Relaxed surfaces of Zn2PH2F3 (Pmmn)

Miller indices refer to the conventional cell with roughly a = 4.2 Å, b = 7.3 Å, c = 7.5 Å. A slab's termination, or an adsorbate's site, needn't be the most stable one. Unless it was free, the lattice is the bulk crystal's, which may come from another functional.

A (001) slab (12 F, 8 H, 4 P and 8 Zn atoms), relaxed in r2SCAN:
32
Lattice="4.1776 0 0 0 7.4795 0 0 0 28.0692" pbc="T T F"
H 0.017 5.61 6.991
H 2.072 5.61 6.991
P 3.133 5.61 7.91
F 3.133 1.87 8.627
Zn 3.133 0.049 9.17
Zn 3.133 3.691 9.17
F 1.044 0.028 9.623
F 1.044 3.712 9.623
F 3.133 3.776 11.157
F 3.133 7.443 11.157
Zn 1.044 3.77 11.609
Zn 1.044 7.45 11.609
F 1.044 5.61 12.144
P 1.044 1.87 12.892
H 2.107 1.87 13.81
H 4.159 1.87 13.81
H 0.018 5.61 14.259
H 2.07 5.61 14.259
P 3.133 5.61 15.177
F 3.133 1.87 15.925
Zn 3.133 0.03 16.46
Zn 3.133 3.71 16.46
F 1.044 0.036 16.912
F 1.044 3.704 16.912
F 3.133 3.768 18.446
F 3.133 7.452 18.446
Zn 1.044 3.789 18.899
Zn 1.044 7.43 18.899
F 1.044 5.61 19.442
P 1.044 1.87 20.159
H 2.106 1.87 21.078
H 4.161 1.87 21.078
